Relaxed crystal structures

Rb2TeO3 (C2/m), relaxed in r2SCAN:
{"group": "C2/m", "cell": {"a": 11.646, "b": 6.442, "c": 7.507, "beta": 93.69}, "sites": [["Rb", "2a", 0, 0, 0], ["Rb", "2c", 0, 0, 0.5], ["Rb", "4i", 0.3184, 0, 0.3664], ["Te", "4i", 0.3348, 0, 0.8451], ["O", "4i", 0.182, 0, 0.7586], ["O", "8j", 0.1097, 0.2772, 0.2808]]}

Cd3TeO6 (P21/c), relaxed in r2SCAN:
{"group": "P2_1/n", "cell": {"a": 5.506, "b": 5.66, "c": 8.055, "beta": 89.99}, "sites": [["Te", "2a", 0, 0, 0], ["Cd", "2d", 0, 0, 0.5], ["Cd", "4e", 0.5129, 0.9529, 0.2418], ["O", "4e", 0.1201, 0.0727, 0.2219], ["O", "4e", 0.7113, 0.1767, 0.0506], ["O", "4e", 0.1661, 0.2789, 0.919]]}

K2Te2O7 (Imma), relaxed in r2SCAN:
{"group": "Imma", "cell": {"a": 7.431, "b": 10.344, "c": 7.92}, "sites": [["K", "4a", 0, 0, 0], ["K", "4d", 0.25, 0.25, 0.75], ["Te", "4c", 0.25, 0.25, 0.25], ["Te", "4b", 0, 0, 0.5], ["O", "4e", 0, 0.25, 0.1613], ["O", "8h", 0, 0.4185, 0.7008], ["O", "16j", 0.1986, 0.3778, 0.4207]]}
